Relaxed point defects in BiTb7O12 (Pcca)

Each is one defect in a periodic cell, named by the atoms that it adds and removes. Nearby atoms may have rearranged, and its site needn't be the most stable one. Unless it was free, the lattice is the bulk crystal's, which may come from another functional.

One O vacancy (Bi4O47Tb28, charge +2), loosely relaxed in r2SCAN:
79
Lattice="0 0 10.7279 10.7281 0 0 0 10.7299 0" pbc="T T T"
Tb 2.347 8.009 0.032
Bi 0.086 0.081 0.075
O 1.412 3.859 1.062
O 3.97 6.866 1.057
O 9.325 9.288 1.074
O 7.029 1.525 1.21
O 3.87 1.094 1.373
O 9.24 4.116 1.381
O 6.896 6.382 1.378
O 1.567 9.61 1.4
O 4.335 3.978 1.498
O 1.05 6.722 1.498
O 6.407 9.257 1.55
Tb 2.717 5.372 2.32
Tb 7.87 10.549 2.413
Tb 5.407 2.361 2.679
Tb 5.357 7.635 2.707
Tb 10.724 8.349 2.679
Tb 0.095 3.169 2.767
Tb 8.045 5.325 3.018
Tb 2.72 10.722 2.998
O 1.028 1.406 3.667
O 9.664 6.724 3.845
O 4.301 9.306 3.831
O 6.443 3.96 3.864
O 9.169 9.588 3.948
O 6.89 1.056 4.009
O 1.487 4.341 3.963
O 3.851 6.396 3.973
O 3.932 1.587 4.213
O 1.409 9.176 4.235
O 9.36 3.858 4.331
O 6.766 6.832 4.298
Bi 5.322 0.019 5.413
Tb 2.351 2.705 5.355
Tb 7.713 2.694 5.394
Tb 5.361 5.349 5.358
Tb 10.712 5.399 5.404
Tb 3.007 8.018 5.356
Tb 8.37 8.014 5.363
Bi 10.718 10.719 5.359
O 3.953 3.85 6.407
O 6.753 9.187 6.445
O 9.33 1.543 6.483
O 1.37 6.898 6.455
O 1.567 1.112 6.741
O 6.864 4.32 6.751
O 9.228 6.45 6.779
O 3.758 9.576 6.808
O 1.066 3.994 6.86
O 4.303 6.726 6.865
O 9.649 9.321 6.898
O 6.49 1.428 6.957
Tb 2.674 5.376 7.706
Tb 8.059 10.721 7.726
Tb 0.011 2.378 8.023
Tb 5.341 3.055 8.009
Tb 5.352 8.35 8.03
Tb 10.7 7.709 8.068
Tb 2.669 0.019 8.377
Tb 8.034 5.39 8.359
O 4.258 1.409 9.141
O 9.653 4.004 9.175
O 6.424 6.747 9.22
O 3.851 4.322 9.334
O 1.494 6.458 9.343
O 6.916 9.584 9.304
O 9.224 1.077 9.38
O 0.915 9.455 9.353
O 1.422 1.561 9.617
O 6.728 3.858 9.642
O 9.342 6.864 9.69
O 3.946 9.223 9.665
Bi 5.362 0.005 10.648
Tb 8.305 2.768 10.588
Tb 3.045 2.714 10.722
Tb 0.006 5.345 10.706
Tb 5.356 5.378 10.72
Tb 7.716 8.007 10.714

One O vacancy (Bi4O47Tb28, charge +1, atomic moments summing to 0.6 μB), loosely relaxed in r2SCAN:
79
Lattice="0 0 10.7279 10.7281 0 0 0 10.7299 0" pbc="T T T"
Bi 10.721 0.058 0.048
Tb 7.709 8.009 0
O 1.407 3.868 1.059
O 3.969 6.868 1.056
O 9.286 9.211 1.13
O 6.954 1.558 1.205
O 3.855 1.096 1.38
O 9.241 4.195 1.395
O 6.88 6.383 1.384
O 1.545 9.619 1.39
O 4.323 3.98 1.497
O 1.058 6.74 1.498
O 6.424 9.28 1.565
Tb 2.701 5.371 2.32
Tb 7.927 10.605 2.396
Tb 5.388 2.369 2.683
Tb 0.082 3.121 2.734
Tb 5.354 7.646 2.697
Tb 10.725 8.352 2.682
Tb 8.044 5.338 3.024
Tb 2.694 10.726 2.995
O 1.073 1.424 3.757
O 4.281 9.306 3.817
O 6.437 3.968 3.864
O 9.663 6.726 3.85
O 6.897 1.069 4.002
O 1.487 4.327 3.955
O 3.85 6.397 3.972
O 9.162 9.594 3.967
O 3.942 1.569 4.232
O 1.412 9.174 4.245
O 9.354 3.846 4.312
O 6.758 6.845 4.301
Bi 5.332 0.009 5.395
Tb 2.347 2.702 5.352
Tb 7.709 2.696 5.388
Tb 5.361 5.354 5.36
Tb 10.717 5.381 5.383
Tb 3.014 8.018 5.359
Tb 8.373 8.012 5.374
Bi 10.724 10.717 5.372
O 3.964 3.85 6.41
O 1.381 6.875 6.43
O 9.329 1.549 6.476
O 6.758 9.177 6.453
O 1.563 1.119 6.756
O 6.869 4.321 6.751
O 9.226 6.424 6.762
O 3.779 9.579 6.798
O 6.476 1.426 6.944
O 1.063 3.99 6.859
O 4.307 6.727 6.868
O 9.638 9.312 6.915
Tb 2.679 5.367 7.7
Tb 8.052 10.727 7.722
Tb 0.003 2.382 8.039
Tb 5.348 3.056 8.021
Tb 5.359 8.35 8.038
Tb 0.006 7.696 8.058
Tb 2.67 0.003 8.377
Tb 8.039 5.392 8.364
O 4.267 1.42 9.16
O 9.658 4.019 9.193
O 6.422 6.741 9.219
O 1.106 9.328 9.198
O 9.149 1.151 9.344
O 3.849 4.315 9.333
O 1.502 6.41 9.342
O 6.93 9.588 9.309
O 1.405 1.554 9.622
O 6.735 3.864 9.651
O 9.343 6.877 9.682
O 3.992 9.218 9.677
Tb 8.319 2.773 10.641
Bi 5.372 0.01 10.663
Tb 3.027 2.703 10.719
Tb 0.007 5.363 10.718
Tb 5.346 5.378 10.718
Tb 2.339 8.031 10.725

One Tb vacancy (Bi4O48Tb27, charge -3), loosely relaxed in r2SCAN:
79
Lattice="0 0 10.7279 10.7281 0 0 0 10.7299 0" pbc="T T T"
Bi 5.35 0.081 0.021
Tb 0.002 5.359 0.003
Tb 5.362 5.368 0.002
Bi 0.014 10.654 0.017
O 6.826 1.563 1.11
O 1.387 3.852 1.054
O 3.98 6.877 1.056
O 9.267 9.169 1.11
O 3.952 1.205 1.273
O 1.41 9.521 1.271
O 9.216 4.322 1.383
O 6.879 6.405 1.381
O 9.651 1.407 1.541
O 4.306 4.022 1.51
O 1.059 6.707 1.51
O 6.443 9.321 1.538
Tb 2.683 5.365 2.331
Tb 8.045 0.001 2.35
Tb 5.31 2.348 2.681
Tb 10.722 3.039 2.698
Tb 5.375 7.689 2.696
Tb 0.054 8.378 2.682
Tb 8.045 5.364 3.036
O 6.438 3.986 3.841
O 9.655 6.741 3.843
O 6.905 1.087 3.959
O 0.842 1.551 4.015
O 1.502 4.354 3.954
O 3.864 6.376 3.955
O 4.525 9.176 4.015
O 9.189 9.643 3.957
O 9.326 3.886 4.304
O 6.767 6.842 4.306
O 4.079 1.787 4.388
O 1.288 8.945 4.383
Bi 5.23 0.04 5.311
Tb 2.32 2.673 5.315
Tb 5.356 5.34 5.349
Tb 0.01 5.387 5.349
Tb 3.043 8.057 5.315
Bi 0.138 10.69 5.31
Tb 7.709 2.677 5.368
Tb 8.385 8.053 5.368
O 9.345 1.543 6.432
O 6.748 9.187 6.432
O 3.961 3.898 6.459
O 1.404 6.831 6.462
O 6.882 4.339 6.742
O 9.213 6.391 6.743
O 1.608 1.135 6.807
O 3.758 9.595 6.806
O 1.044 3.992 6.864
O 4.322 6.737 6.863
O 6.527 1.487 6.962
O 9.565 9.243 6.964
Tb 8.046 0.001 7.684
Tb 2.684 5.365 7.688
Tb 10.717 2.353 8.023
Tb 5.37 3.065 8.023
Tb 10.722 7.666 8.026
Tb 5.375 8.375 8.022
Tb 2.683 -0.001 8.394
Tb 8.047 5.364 8.387
O 4.25 1.45 9.114
O 1.117 9.28 9.116
O 9.682 4.004 9.205
O 6.412 6.726 9.206
O 9.122 1.177 9.269
O 6.969 9.552 9.269
O 3.863 4.338 9.354
O 1.502 6.389 9.355
O 1.391 1.543 9.642
O 3.978 9.187 9.642
O 6.759 3.862 9.672
O 9.336 6.866 9.675
Tb 3.017 2.695 10.718
Tb 8.401 2.692 10.721
Tb 2.352 8.033 10.716
Tb 7.693 8.037 10.72

One Tb vacancy (Bi4O48Tb27, charge -2, atomic moments summing to 0.9 μB), loosely relaxed in r2SCAN:
79
Lattice="0 0 10.7279 10.7281 0 0 0 10.7299 0" pbc="T T T"
Bi 5.371 0.095 0.01
Tb 8.393 2.704 0.008
Tb 0.007 5.368 0.007
Tb 5.358 5.354 0.007
Bi 10.723 10.634 -0.001
O 1.388 3.856 1.057
O 3.987 6.878 1.05
O 9.255 9.147 1.133
O 6.828 1.587 1.175
O 1.398 9.541 1.248
O 3.965 1.176 1.274
O 9.225 4.326 1.388
O 6.867 6.405 1.388
O 9.661 1.389 1.534
O 4.299 4 1.528
O 1.071 6.723 1.511
O 6.432 9.332 1.52
Tb 2.681 5.373 2.328
Tb 8.056 10.714 2.35
Tb 5.297 2.323 2.69
Tb 0.004 3.03 2.687
Tb 5.384 7.694 2.677
Tb 0.063 8.389 2.675
Tb 8.049 5.36 3.031
O 6.426 3.974 3.846
O 9.659 6.745 3.846
O 6.872 1.028 3.995
O 0.861 1.539 4.021
O 1.521 4.336 3.957
O 3.857 6.421 3.955
O 4.575 9.215 4.039
O 9.204 9.65 3.965
O 9.324 3.877 4.296
O 6.769 6.843 4.302
O 1.308 8.98 4.38
O 4.114 1.689 4.483
Bi 5.286 0.023 5.335
Tb 2.319 2.671 5.347
Tb 7.706 2.691 5.35
Tb 0.014 5.377 5.342
Tb 5.356 5.362 5.347
Tb 8.397 8.044 5.347
Tb 3.044 8.065 5.327
Bi 0.14 10.691 5.305
O 9.316 1.559 6.439
O 3.959 3.917 6.444
O 1.406 6.844 6.446
O 6.723 9.237 6.379
O 6.875 4.31 6.74
O 9.21 6.381 6.733
O 1.592 1.145 6.819
O 3.826 9.674 6.775
O 6.435 1.426 6.896
O 1.043 3.992 6.864
O 4.319 6.762 6.866
O 9.528 9.23 6.972
Tb 8.058 0.009 7.681
Tb 2.678 5.375 7.686
Tb 10.703 2.359 8.037
Tb 5.342 3.07 8.027
Tb 10.72 7.661 8.027
Tb 5.387 8.381 8.045
Tb 2.681 0.02 8.395
Tb 8.049 5.354 8.384
O 4.237 1.465 9.126
O 1.142 9.27 9.09
O 9.682 4.014 9.214
O 6.404 6.708 9.203
O 6.997 9.516 9.234
O 9.074 1.218 9.253
O 3.856 4.333 9.348
O 1.504 6.394 9.349
O 3.995 9.205 9.635
O 1.378 1.528 9.66
O 6.747 3.847 9.665
O 9.333 6.864 9.667
Tb 3.008 2.692 10.726
Tb 2.356 8.036 10.706
Tb 7.697 8.023 10.716

One Bi vacancy (Bi3O48Tb28, charge -3), loosely relaxed in r2SCAN:
79
Lattice="0 0 10.7279 10.7281 0 0 0 10.7299 0" pbc="T T T"
Tb 8.426 2.639 0.034
Tb 0 5.365 0
Tb 7.73 8.038 0.031
O 3.966 6.861 1.039
O 6.74 1.554 1.081
O 1.401 3.861 1.063
O 9.214 9.006 1.25
O 3.812 1.128 1.411
O 9.238 4.383 1.4
O 6.852 6.402 1.395
O 4.323 4.006 1.519
O 1.052 6.703 1.498
O 6.403 9.299 1.543
O 1.723 9.46 1.513
O 9.479 1.546 1.723
Tb 2.676 5.366 2.323
Tb 8.122 10.7 2.303
Tb 0.039 8.389 2.608
Tb 5.37 2.364 2.668
Tb 10.714 3.036 2.664
Tb 5.339 7.678 2.659
Tb 8.069 5.394 3.023
Tb 2.668 10.706 2.987
O 1.117 1.432 3.807
O 6.431 3.999 3.844
O 4.269 9.3 3.823
O 6.918 1.101 3.941
O 9.688 6.751 3.865
O 1.527 4.338 3.988
O 3.852 6.411 3.981
O 9.176 9.631 3.99
O 3.977 1.578 4.275
O 9.336 3.876 4.307
O 6.744 6.878 4.301
O 1.418 9.184 4.321
Tb 7.711 2.689 5.343
Tb 2.338 2.697 5.356
Tb 0.001 5.363 5.362
Tb 5.367 5.362 5.36
Tb 3.02 8.04 5.382
Tb 8.397 8.03 5.364
Bi 0.003 10.729 5.362
Bi 5.366 10.728 5.36
O 9.315 1.542 6.397
O 3.989 3.849 6.423
O 1.395 6.85 6.414
O 6.756 9.149 6.447
O 1.558 1.099 6.734
O 6.88 4.318 6.742
O 9.205 6.39 6.736
O 3.817 9.627 6.78
O 6.462 1.426 6.898
O 1.047 3.976 6.858
O 4.304 6.727 6.876
O 9.613 9.295 6.916
Tb 8.066 0.025 7.739
Tb 2.665 5.337 7.699
Tb 10.69 2.338 8.112
Tb 5.397 3.048 8.063
Tb 0.019 7.694 8.058
Tb 5.36 8.364 8.055
Tb 2.61 0.025 8.419
Tb 8.058 5.358 8.4
O 1.252 9.183 8.999
O 9.011 1.266 9.21
O 4.328 1.428 9.177
O 9.683 4.025 9.226
O 6.411 6.722 9.203
O 3.879 4.324 9.326
O 1.491 6.342 9.323
O 6.922 9.595 9.309
O 1.52 1.724 9.47
O 3.993 9.174 9.642
O 6.766 3.868 9.684
O 9.331 6.866 9.658
Bi 5.367 0.001 10.723
Tb 3.006 2.69 10.694
Tb 5.366 5.363 10.725
Tb 2.305 8.088 10.684

One interstitial O atom (Bi4O49Tb28, charge -2), relaxed in r2SCAN:
81
Lattice="0 0 10.7279 10.7281 0 0 0 10.7299 0" pbc="T T T"
Bi 5.319 10.654 0.043
Tb 8.269 2.837 0.144
Tb 5.536 5.2 0.164
O 6.774 1.305 0.947
O 1.39 3.853 1.028
O 3.997 6.859 1.08
O 9.351 9.195 1.076
O 3.822 1.158 1.418
O 9.418 4.418 1.424
O 6.91 6.584 1.41
O 1.619 9.59 1.417
O 6.828 3.901 1.457
O 4.135 3.982 1.536
O 1.065 6.751 1.481
O 9.593 1.47 1.588
O 6.466 9.304 1.581
Tb 2.666 5.387 2.337
Tb 8.056 10.714 2.328
Tb 5.51 2.486 2.544
Tb 0.015 3.079 2.673
Tb 5.364 7.686 2.678
Tb 0.007 8.344 2.672
Tb 7.909 5.213 2.909
Tb 2.708 0.03 3.003
O 1.123 1.432 3.794
O 4.242 9.307 3.786
O 6.972 1.154 3.903
O 9.705 6.74 3.851
O 9.167 9.585 3.943
O 1.504 4.321 3.983
O 3.834 6.425 3.989
O 6.326 3.948 4.057
O 3.985 1.537 4.318
O 9.316 3.832 4.303
O 6.737 6.844 4.299
O 1.393 9.192 4.277
Bi 5.382 0.01 5.295
Bi 10.705 0.014 5.344
Tb 10.698 5.363 5.335
Tb 8.385 7.979 5.329
Tb 2.351 2.701 5.355
Tb 7.685 2.715 5.388
Tb 5.352 5.381 5.391
Tb 3.009 8.034 5.354
O 3.947 3.875 6.431
O 1.381 6.87 6.41
O 9.301 1.554 6.5
O 6.803 9.116 6.486
O 9.225 6.409 6.744
O 3.829 9.65 6.719
O 1.535 1.1 6.754
O 6.861 4.345 6.758
O 6.446 1.397 6.897
O 1.048 3.986 6.881
O 4.266 6.754 6.885
O 9.644 9.313 6.897
Tb 2.687 5.358 7.719
Tb 8.033 10.714 7.72
Tb 5.338 3.034 8.03
Tb 0.002 7.687 8.035
Tb 5.375 8.316 8.045
Tb 10.695 2.378 8.07
Tb 8.042 5.359 8.379
Tb 2.686 10.714 8.356
O 4.266 1.385 9.166
O 9.655 3.99 9.242
O 6.456 6.717 9.245
O 1.057 9.336 9.176
O 9.192 1.061 9.338
O 1.521 6.432 9.311
O 6.882 9.621 9.326
O 3.884 4.301 9.351
O 6.772 3.82 9.49
O 3.891 9.08 9.508
O 1.417 1.57 9.59
O 9.357 6.888 9.651
Bi 10.721 0.06 10.725
Tb 3.017 2.717 10.712
Tb 0.03 5.366 10.704
Tb 2.364 8.007 10.714
Tb 7.721 8.038 10.718

One interstitial Tb atom (Bi4O48Tb29, charge +3), loosely relaxed in r2SCAN:
81
Lattice="0 0 10.7279 10.7281 0 0 0 10.7299 0" pbc="T T T"
Tb 8.376 2.738 0.01
Tb 10.724 5.373 0.004
Tb 7.658 7.973 0.029
O 6.78 1.561 1.124
O 1.393 3.664 1.067
O 3.975 6.876 1.062
Tb 1.238 1.256 1.23
O 9.26 9.083 1.15
O 1.451 9.763 1.345
O 3.562 1.187 1.442
O 4.335 3.995 1.435
O 9.218 4.337 1.431
O 6.869 6.413 1.406
O 9.752 1.372 1.47
O 1.093 6.737 1.515
O 6.434 9.323 1.559
Tb 2.708 5.357 2.347
Tb 8.033 0.002 2.363
Tb 5.36 2.384 2.693
Tb 5.377 7.647 2.692
Tb 0.005 8.342 2.722
Tb 10.58 3.247 2.868
Tb 8.003 5.413 3.057
Tb 2.866 10.592 3.214
O 1.168 1.474 3.562
O 6.396 3.986 3.845
O 6.938 1.133 3.945
O 9.672 6.756 3.875
O 4.365 9.222 3.894
O 1.448 4.356 3.976
O 3.857 6.372 3.965
O 9.188 9.635 3.98
O 3.977 1.488 4.306
O 6.76 6.878 4.322
O 1.456 9.153 4.263
O 9.267 3.953 4.409
Tb 2.357 2.723 5.348
Tb 7.679 2.723 5.379
Tb 5.371 5.366 5.366
Tb 10.726 5.411 5.413
Tb 3.053 7.977 5.393
Tb 8.379 8.023 5.375
Bi 5.43 10.711 5.407
Bi 10.7 10.718 5.393
O 9.332 1.558 6.435
O 3.973 3.855 6.39
O 1.41 6.861 6.427
O 6.804 9.158 6.521
O 1.565 1.142 6.776
O 6.883 4.341 6.755
O 9.224 6.447 6.769
O 3.836 9.621 6.773
O 6.462 1.436 6.904
O 1.068 3.984 6.871
O 4.322 6.743 6.872
O 9.7 9.367 6.936
Tb 7.999 0.029 7.662
Tb 2.698 5.375 7.67
Tb 0.001 2.39 8.028
Tb 5.414 3.087 8.002
Tb 0.033 7.617 8.011
Tb 5.363 8.341 8.051
Tb 2.726 0.006 8.361
Tb 8.062 5.369 8.386
O 4.275 1.47 9.144
O 1.16 9.237 9.091
O 9.691 3.998 9.24
O 6.461 6.761 9.218
O 9.093 1.161 9.259
O 3.961 4.429 9.259
O 1.53 6.38 9.357
O 6.933 9.681 9.382
O 3.978 9.184 9.646
O 1.359 1.464 9.743
O 6.775 3.877 9.671
O 9.375 6.907 9.699
Bi 10.287 10.264 10.277
Tb 3.221 2.886 10.56
Tb 5.416 5.413 10.718
Tb 2.365 8.002 10.718
Bi 5.39 10.697 10.72

One interstitial Tb atom (Bi4O48Tb29, charge +2, atomic moments summing to 0.9 μB), loosely relaxed in r2SCAN:
81
Lattice="0 0 10.7279 10.7281 0 0 0 10.7299 0" pbc="T T T"
Tb 8.372 2.745 0.036
Tb 0.008 5.358 0.002
Tb 2.372 8.02 0.012
Tb 7.66 7.977 0.033
Bi 5.359 10.693 0.011
Tb 1.067 1.052 1.059
O 6.751 1.568 1.119
O 1.368 3.662 1.058
O 3.983 6.877 1.069
O 9.274 9.076 1.201
O 3.496 1.187 1.414
O 9.218 4.368 1.425
O 6.874 6.412 1.412
O 4.336 4.011 1.469
O 1.092 6.714 1.521
O 1.586 9.659 1.457
O 9.673 1.475 1.585
O 6.459 9.316 1.57
Tb 8.05 0.026 2.369
Tb 2.711 5.36 2.357
Tb 5.359 2.397 2.695
Tb 5.381 7.659 2.694
Tb 0.037 8.338 2.727
Tb 10.623 3.227 2.825
Tb 8.026 5.409 3.06
Tb 2.844 10.62 3.195
O 1.168 1.443 3.5
O 6.4 3.993 3.849
O 9.683 6.756 3.885
O 4.368 9.234 3.898
O 6.937 1.139 3.952
O 1.487 4.351 3.993
O 3.861 6.382 3.975
O 9.183 9.627 3.974
O 3.995 1.517 4.305
O 6.764 6.88 4.324
O 1.443 9.171 4.316
O 9.289 3.943 4.399
Tb 2.369 2.723 5.345
Bi 10.694 0.008 5.359
Tb 7.694 2.726 5.379
Tb 0.007 5.4 5.408
Tb 5.378 5.373 5.375
Tb 3.057 7.996 5.399
Tb 8.39 8.024 5.376
Bi 5.429 10.72 5.399
O 3.979 3.856 6.396
O 1.417 6.859 6.428
O 9.324 1.567 6.459
O 6.813 9.163 6.522
O 1.57 1.134 6.75
O 6.887 4.343 6.758
O 9.234 6.443 6.773
O 3.849 9.63 6.778
O 6.464 1.445 6.908
O 1.075 3.986 6.869
O 4.323 6.744 6.88
O 9.716 9.37 6.882
Tb 7.999 0.034 7.663
Tb 2.698 5.371 7.683
Tb 0.02 2.398 8.046
Tb 5.415 3.09 8.025
Tb 0.035 7.622 8.008
Tb 5.366 8.352 8.054
Tb 2.729 0.031 8.361
Tb 8.066 5.376 8.395
O 1.209 9.245 9.08
O 4.319 1.457 9.164
O 9.685 4.001 9.237
O 6.458 6.769 9.228
O 9.08 1.212 9.267
O 3.958 4.426 9.274
O 1.526 6.389 9.353
O 6.88 9.7 9.385
O 3.976 9.18 9.64
O 1.457 1.587 9.665
O 6.778 3.894 9.679
O 9.369 6.872 9.703
Bi 10.077 10.066 10.068
Tb 3.188 2.864 10.598
Tb 5.409 5.411 10.726

One interstitial Bi atom (Bi5O48Tb28, charge +5), relaxed in r2SCAN:
81
Lattice="0 0 10.7279 10.7281 0 0 0 10.7299 0" pbc="T T T"
Tb 8.365 2.758 0.045
Tb 0.004 5.38 0.001
Tb 7.662 7.958 0.015
O 1.392 3.753 1.052
O 3.994 6.891 1.068
O 9.276 9.112 1.127
Bi 1.151 1.145 1.171
O 6.772 1.565 1.203
O 9.229 4.35 1.436
O 6.862 6.415 1.416
O 1.587 9.66 1.421
O 3.661 1.131 1.466
O 4.33 3.993 1.472
O 1.099 6.743 1.504
O 6.438 9.31 1.53
O 9.654 1.425 1.597
Tb 2.702 5.381 2.349
Tb 8.027 10.684 2.373
Tb 5.323 2.37 2.672
Tb 5.411 7.657 2.687
Tb 0.034 8.332 2.713
Tb 10.627 3.246 2.834
Tb 8.016 5.397 3.051
Tb 2.844 10.564 3.229
O 1.217 1.419 3.638
O 6.4 3.941 3.85
O 9.671 6.761 3.872
O 1.483 4.347 3.989
O 3.86 6.444 3.977
O 4.535 9.333 4.015
O 9.212 9.625 3.964
O 6.776 0.921 4.055
O 6.766 6.86 4.327
O 1.491 9.135 4.284
O 9.28 3.927 4.39
O 4.05 1.377 4.472
Tb 7.672 2.746 5.349
Tb 8.389 8.012 5.333
Tb 2.346 2.738 5.392
Tb 0.001 5.405 5.403
Tb 5.372 5.369 5.369
Tb 3.065 7.96 5.415
Bi 5.399 10.727 5.399
Bi 10.7 10.726 5.398
O 6.709 9.312 6.322
O 9.283 1.56 6.433
O 3.971 3.876 6.394
O 1.419 6.869 6.42
O 6.891 4.284 6.749
O 3.971 9.806 6.692
O 1.534 1.135 6.768
O 6.293 1.357 6.782
O 9.213 6.446 6.754
O 1.071 3.986 6.869
O 4.329 6.783 6.886
O 9.622 9.37 6.962
Tb 7.999 0.057 7.629
Tb 2.693 5.383 7.689
Tb 10.715 2.416 8.028
Tb 5.374 3.094 8.021
Tb 0.016 7.611 8.001
Tb 5.4 8.357 8.067
Tb 2.719 0.075 8.362
Tb 8.063 5.357 8.384
O 1.151 9.268 9.064
O 4.291 1.475 9.172
O 6.453 6.76 9.209
O 9.066 1.151 9.266
O 9.668 3.993 9.25
O 3.95 4.409 9.273
O 1.519 6.399 9.338
O 6.96 9.656 9.318
O 1.413 1.548 9.642
O 3.98 9.196 9.566
O 6.763 3.862 9.674
O 9.369 6.916 9.684
Bi 10.221 10.216 10.179
Tb 3.193 2.88 10.603
Tb 5.409 5.403 10.725
Tb 2.386 7.989 10.703
Bi 5.393 10.707 10.716

One interstitial Bi atom (Bi5O48Tb28, charge +3), loosely relaxed in r2SCAN:
81
Lattice="0 0 10.7279 10.7281 0 0 0 10.7299 0" pbc="T T T"
Bi 5.374 0.004 0.012
Tb 8.372 2.761 0.028
Tb 0.018 5.383 0.012
Tb 5.39 5.382 0.016
Tb 2.397 7.996 0.007
Tb 7.609 7.936 0.111
Bi 0.936 0.877 0.92
O 1.37 3.764 1.04
O 6.747 1.573 1.117
O 3.988 6.864 1.079
O 9.313 9.162 1.154
O 3.56 1.082 1.34
O 9.223 4.374 1.411
O 6.847 6.379 1.449
O 4.315 3.988 1.485
O 1.088 6.727 1.524
O 1.625 9.568 1.481
O 9.598 1.489 1.606
O 6.454 9.308 1.588
Tb 8.029 0.019 2.393
Tb 2.704 5.36 2.36
Tb 5.373 2.414 2.703
Tb 5.368 7.655 2.717
Tb 0.024 8.335 2.74
Tb 10.656 3.196 2.78
Tb 8.043 5.398 3.068
Tb 2.814 10.633 3.177
O 1.069 1.358 3.614
O 6.412 4 3.854
O 9.68 6.761 3.892
O 4.349 9.258 3.89
O 6.92 1.143 3.965
O 1.502 4.313 3.982
O 3.868 6.389 3.984
O 9.189 9.629 4.001
O 3.967 1.54 4.254
O 6.779 6.892 4.348
O 1.437 9.168 4.325
O 9.316 3.927 4.361
Bi 0.009 0.015 5.378
Bi 5.389 0.014 5.379
Tb 2.381 2.73 5.357
Tb 7.699 2.755 5.366
Tb 0.021 5.377 5.378
Tb 5.383 5.379 5.377
Tb 3.069 8.001 5.394
Tb 8.389 8.029 5.393
O 9.319 1.59 6.448
O 3.987 3.861 6.403
O 1.45 6.833 6.393
O 6.806 9.216 6.505
O 1.574 1.133 6.748
O 6.902 4.372 6.768
O 9.271 6.445 6.774
O 3.845 9.623 6.789
O 6.428 1.494 6.875
O 1.089 3.993 6.863
O 4.351 6.756 6.895
O 9.7 9.398 7.088
Tb 7.949 0.116 7.602
Tb 2.725 5.362 7.685
Tb 0.011 2.426 8.023
Tb 5.407 3.105 8.037
Tb 0.108 7.57 7.962
Tb 5.386 8.356 8.057
Tb 2.742 0.026 8.358
Tb 8.063 5.398 8.394
O 4.327 1.45 9.169
O 9.678 4.033 9.231
O 1.168 9.29 9.161
O 9.154 1.174 9.298
O 3.939 4.398 9.298
O 1.541 6.396 9.337
O 6.456 6.778 9.267
O 7.058 9.699 9.408
O 1.47 1.623 9.594
O 4.001 9.191 9.638
O 6.782 3.901 9.677
O 9.396 7.01 9.709
Bi 9.862 9.866 9.84
Tb 3.15 2.844 10.631

One interstitial Bi atom (Bi5O48Tb28, charge +2, atomic moments summing to 0.9 μB), loosely relaxed in r2SCAN:
81
Lattice="0 0 10.7279 10.7281 0 0 0 10.7299 0" pbc="T T T"
Bi 5.382 0.016 0.011
Tb 8.361 2.761 0.036
Tb 0.015 5.383 0.015
Tb 5.384 5.382 0.014
Tb 7.621 7.945 0.066
Bi 0.847 0.842 0.841
O 6.772 1.567 1.125
O 1.398 3.836 1.053
O 3.992 6.873 1.071
O 9.292 9.108 1.179
O 3.762 1.105 1.397
O 9.235 4.359 1.419
O 6.854 6.386 1.431
O 4.33 4.004 1.505
O 1.093 6.744 1.516
O 1.652 9.569 1.469
O 9.581 1.489 1.646
O 6.453 9.306 1.574
Tb 8.021 0 2.4
Tb 2.71 5.376 2.357
Tb 5.379 2.401 2.702
Tb 5.373 7.666 2.712
Tb 0.036 8.331 2.737
Tb 10.702 3.18 2.783
Tb 8.047 5.397 3.06
Tb 2.798 10.695 3.145
O 1.091 1.413 3.764
O 6.43 4.005 3.862
O 9.689 6.757 3.887
O 4.326 9.283 3.862
O 6.924 1.133 3.971
O 1.514 4.342 3.987
O 3.872 6.41 3.986
O 9.197 9.625 3.985
O 3.974 1.561 4.28
O 6.774 6.889 4.334
O 1.444 9.181 4.305
O 9.33 3.915 4.354
Bi 0.019 0.014 5.38
Bi 5.383 0.014 5.375
Tb 2.368 2.734 5.365
Tb 7.704 2.747 5.37
Tb 0.019 5.381 5.378
Tb 5.382 5.378 5.375
Tb 3.061 8.015 5.388
Tb 8.396 8.028 5.385
O 9.319 1.577 6.449
O 3.99 3.87 6.421
O 1.434 6.848 6.402
O 6.792 9.198 6.479
O 1.568 1.143 6.77
O 6.893 4.353 6.767
O 9.251 6.422 6.767
O 3.841 9.632 6.782
O 6.439 1.471 6.889
O 1.079 4.004 6.869
O 4.337 6.755 6.888
O 9.672 9.347 6.985
Tb 7.968 0.065 7.617
Tb 2.72 5.368 7.694
Tb 10.726 2.431 8.016
Tb 5.398 3.092 8.041
Tb 0.063 7.586 7.973
Tb 5.38 8.362 8.054
Tb 2.74 0.031 8.353
Tb 8.057 5.383 8.398
O 1.185 9.272 9.11
O 4.311 1.454 9.176
O 9.674 4.018 9.241
O 6.438 6.76 9.248
O 9.114 1.192 9.286
O 3.918 4.377 9.321
O 1.527 6.398 9.336
O 6.986 9.66 9.359
O 1.474 1.659 9.576
O 3.989 9.198 9.634
O 6.772 3.891 9.684
O 9.366 6.925 9.697
Bi 9.932 9.929 9.923
Tb 3.15 2.819 10.688
Tb 2.4 7.998 10.717
